Relaxed point defects in YOsB2 (Pnma)

Each is one defect in a periodic cell, named by the atoms that it adds and removes. Nearby atoms may have rearranged, and its site needn't be the most stable one. Unless it was free, the lattice is the bulk crystal's, which may come from another functional.

One Y vacancy (B32Os16Y15), relaxed in r2SCAN:
63
Lattice="5.8896 -5.3064 6.3713 -5.8896 -5.3064 6.3713 -5.8896 -5.3064 -6.3713" pbc="T T T"
Y -5.949 -6.538 -4.168
B -3.776 -4.897 -3.471
B -8.044 -7.513 -2.934
Os -3.966 -6.652 -2.025
Os -6.905 -6.598 -1.166
Y -3.007 -3.98 -1.089
Y -8.77 -9.286 -1.04
Y -2.864 -9.286 -1.042
B -5.076 -7.532 -0.29
B -5.095 -5.699 -0.317
B -6.68 -10.175 0.213
B -6.68 -8.397 0.213
B -0.779 -10.166 0.256
B -0.779 -8.407 0.256
B -0.828 -4.888 0.277
B -0.828 -3.072 0.277
Y -3.01 -6.617 1.041
Os 1.026 -3.98 1.13
Os -4.83 -9.286 1.156
Os 1.076 -9.286 1.179
Os -7.788 -9.286 2.016
Os -1.924 -9.286 2.037
Os -1.911 -3.98 2.018
Y -5.948 -11.928 2.136
Y -5.948 -6.645 2.136
Y -0.059 -6.728 2.204
B -3.755 -10.176 2.93
B -3.755 -8.397 2.93
B 2.113 -8.369 2.901
B -3.743 -4.868 2.947
B 2.173 -4.854 2.923
B 2.173 -3.106 2.923
B -8.024 -12.83 3.422
B -2.187 -11.063 3.409
B -8.035 -11.049 3.425
B -8.035 -7.523 3.425
B -2.187 -7.51 3.409
B -2.155 -5.753 3.437
Y -5.833 -9.286 4.244
Y 0.079 -3.98 4.202
Os 1.923 -6.614 4.346
Os -4.007 -11.937 4.35
Os -4.007 -6.636 4.35
Os -6.933 -11.917 5.215
Y -2.73 -9.286 5.233
Os -6.933 -6.656 5.215
Os -1.016 -6.668 5.205
B -5.097 -12.823 6.116
B -5.106 -11.042 6.15
B 0.794 -7.567 6.054
B -5.106 -7.53 6.15
B -5.097 -5.749 6.116
B 0.813 -5.735 6.081
B -0.738 -10.203 6.604
B -0.738 -8.369 6.604
Y -3.002 -11.919 7.404
Y -3.002 -6.654 7.404
Y 2.88 -6.65 7.413
Os 1.058 -9.286 7.539
Os -1.871 -9.286 8.352
B 2.147 -8.398 9.319
B -2.135 -11.049 9.794
Y 0.065 -9.286 10.603
